Relaxed structures from a DFT study of Si at the Σ19 (116)[1-10] symmetric tilt grain boundary in bcc Mo

They can include metastable forms and reference structures, such as a clean host or a free molecule. Learned potentials proposed many of the starting structures, and made any amorphous part.

A slab (Mo107Si), relaxed in r2SCAN with the first 14 atoms held:
108
Lattice="4.4559 6.867 0 -4.4559 6.867 0 0 0 39.98" pbc="T T F"
Mo -1.113 6.954 18.646
Mo 3.343 6.954 18.646
Mo 1.115 4.88 19.193
Mo 1.115 11.747 19.193
Mo -1.113 2.616 19.312
Mo -1.113 9.483 19.312
Mo 1.115 2.745 20.704
Mo -1.113 4.949 20.741
Mo 1.115 9.612 20.704
Mo -1.113 11.816 20.741
Mo -3.341 7.062 21.288
Mo 1.115 7.062 21.288
Mo -1.113 2.389 22.086
Mo -1.113 9.256 22.086
Mo -1.113 4.171 6.501
Mo -1.113 11.038 6.501
Mo 1.115 1.927 6.999
Mo 1.115 8.794 6.999
Mo -1.113 6.517 7.424
Mo 3.343 6.517 7.424
Mo 1.115 4.428 7.796
Mo 1.115 11.294 7.796
Mo -1.113 2.309 8.276
Mo -1.113 9.176 8.276
Mo -3.341 6.996 8.816
Mo 1.115 6.996 8.816
Mo -1.113 4.837 9.397
Mo -1.113 11.704 9.397
Mo 1.115 2.669 9.897
Mo 1.115 9.536 9.897
Mo -1.113 7.357 10.406
Mo 3.343 7.357 10.406
Mo -3.341 5.185 10.884
Mo 1.115 5.185 10.884
Mo -1.113 3.007 11.396
Mo -1.113 9.874 11.396
Mo -3.341 7.706 11.908
Mo 1.115 7.706 11.908
Mo -1.113 5.545 12.44
Mo 3.343 5.545 12.44
Mo 1.115 3.384 12.954
Mo 1.115 10.251 12.954
Mo -1.113 8.072 13.436
Mo 3.343 8.072 13.436
Mo -3.341 5.914 13.975
Mo 1.115 5.914 13.975
Mo -1.113 3.741 14.47
Mo -1.113 10.608 14.47
Mo -3.341 8.429 14.959
Mo 1.115 8.429 14.959
Mo -1.113 6.264 15.511
Mo 3.343 6.263 15.511
Mo 1.115 4.11 16.023
Mo 1.115 10.977 16.023
Mo -1.113 1.899 16.448
Mo -1.113 8.765 16.449
Mo -3.341 6.627 17.088
Mo 1.115 6.627 17.088
Mo -1.113 4.5 17.547
Mo -1.113 11.368 17.548
Mo 1.115 2.259 17.933
Mo 1.115 9.125 17.933
Mo 1.115 4.637 22.43
Mo 1.115 11.504 22.43
Mo -1.113 6.748 22.876
Mo 3.343 6.747 22.875
Mo 1.115 2.022 23.543
Mo 1.115 8.889 23.543
Mo -1.113 4.237 23.956
Mo -1.113 11.102 23.965
Mo -3.341 6.388 24.459
Mo 1.115 6.388 24.459
Mo -1.113 8.549 25.029
Mo 3.343 8.547 25.034
Mo 1.117 3.867 25.506
Mo 1.113 10.734 25.506
Mo -1.113 6.039 26.004
Mo 3.343 6.039 26.001
Mo -3.339 8.198 26.544
Mo 1.114 8.198 26.544
Mo -1.113 3.507 27.023
Mo -1.113 10.369 27.052
Mo -3.34 5.668 27.542
Mo 1.115 5.668 27.542
Mo -1.113 7.824 28.069
Mo 3.343 7.825 28.078
Mo 1.12 3.133 28.576
Mo 1.111 10 28.576
Mo -1.113 5.306 29.092
Mo 3.343 5.312 29.093
Mo -3.345 7.488 29.57
Mo 1.12 7.488 29.57
Mo -1.113 2.818 30.071
Mo -1.113 9.648 30.136
Mo 1.11 4.976 30.593
Mo 1.121 11.843 30.593
Mo -1.113 7.099 31.148
Mo 3.343 7.123 31.163
Mo 1.08 2.439 31.672
Mo 1.15 9.306 31.671
Mo -1.113 11.488 32.147
Mo -1.113 4.54 32.233
Mo -3.307 6.644 32.578
Mo 1.082 6.644 32.578
Si -1.113 8.982 32.914
Mo -1.112 2.05 32.971
Mo 1.167 4.263 33.456
Mo 1.064 11.13 33.455
